Relaxed crystal structures

ErNbO4 (I41/a), relaxed in r2SCAN:
{"group": "I4_1/a", "origin": 2, "cell": {"a": 5.157, "c": 10.865}, "sites": [["Er", "4b", 0, 0.25, 0.625], ["Nb", "4a", 0, 0.25, 0.125], ["O", "16f", 0.1816, -0.0011, 0.2154]]}

ErNbO4 (I41/amd), relaxed in r2SCAN:
{"group": "I4_1/amd", "origin": 2, "cell": {"a": 7.177, "c": 6.625}, "sites": [["Er", "4a", 0, 0.75, 0.125], ["Nb", "4b", 0, 0.25, 0.375], ["O", "16h", 0, 0.0566, 0.1922]]}

ErAlWO6 (P312), relaxed in r2SCAN:
{"group": "P312", "cell": {"a": 4.995, "c": 4.805}, "sites": [["Er", "1a", 0, 0, 0], ["Al", "1d", "1/3", "2/3", 0.5], ["W", "1f", "2/3", "1/3", 0.5], ["O", "6l", 0.3624, -0.0025, 0.2818]]}

ErScWO6 (P312), relaxed in r2SCAN:
{"group": "P312", "cell": {"a": 5.239, "c": 4.741}, "sites": [["Er", "1a", 0, 0, 0], ["Sc", "1d", "1/3", "2/3", 0.5], ["W", "1f", "2/3", "1/3", 0.5], ["O", "6l", 0.3656, 0.0243, 0.2749]]}

ErPO4 (Cmcm), relaxed in r2SCAN:
{"group": "Cmcm", "cell": {"a": 6.841, "b": 6.036, "c": 6.821}, "sites": [["Er", "4c", 0, 0.6343, 0.25], ["P", "4c", 0, 0.1419, 0.25], ["O", "8g", 0.1795, -0.0096, 0.25], ["O", "8f", 0, 0.299, 0.0724]]}

ErPO4 (Cmcm), relaxed in r2SCAN:
{"group": "Cmcm", "cell": {"a": 5.348, "b": 8.097, "c": 7.223}, "sites": [["Er", "4a", 0, 0, 0], ["P", "4c", 0, 0.3622, 0.25], ["O", "8f", 0, 0.2622, 0.0725], ["O", "8g", 0.2392, 0.4725, 0.25]]}

ErScWO6 (P312), relaxed in r2SCAN:
{"group": "P312", "cell": {"a": 5.292, "c": 4.431}, "sites": [["W", "1a", 0, 0, 0], ["Er", "1d", "1/3", "2/3", 0.5], ["Sc", "1f", "2/3", "1/3", 0.5], ["O", "6l", 0.3099, 0.0154, 0.2448]]}

ErGeNbO6 (P312), relaxed in r2SCAN:
{"group": "P312", "cell": {"a": 5.087, "c": 4.799}, "sites": [["Er", "1a", 0, 0, 0], ["Nb", "1d", "1/3", "2/3", 0.5], ["Ge", "1f", "2/3", "1/3", 0.5], ["O", "6l", 0.3678, 0.0129, 0.2791]]}

ErNbO4 (Cmc21), relaxed in r2SCAN:
{"group": "Cmc2_1", "cell": {"a": 3.809, "b": 15.221, "c": 5.38}, "sites": [["Er", "4a", 0, 0.1959, 0.168], ["Nb", "4a", 0, 0.4151, 0.2329], ["O", "4a", 0, 0.2965, 0.4589], ["O", "4a", 0, 0.3341, 0.9596], ["O", "4a", 0, 0.477, 0.5795], ["O", "4a", 0, 0.9004, 0.3051]]}

ErTaO4 (I41/a), relaxed in r2SCAN:
{"group": "I4_1/a", "origin": 2, "cell": {"a": 5.156, "c": 10.84}, "sites": [["Er", "4b", 0, 0.25, 0.625], ["Ta", "4a", 0, 0.25, 0.125], ["O", "16f", 0.184, 0.0005, 0.2166]]}
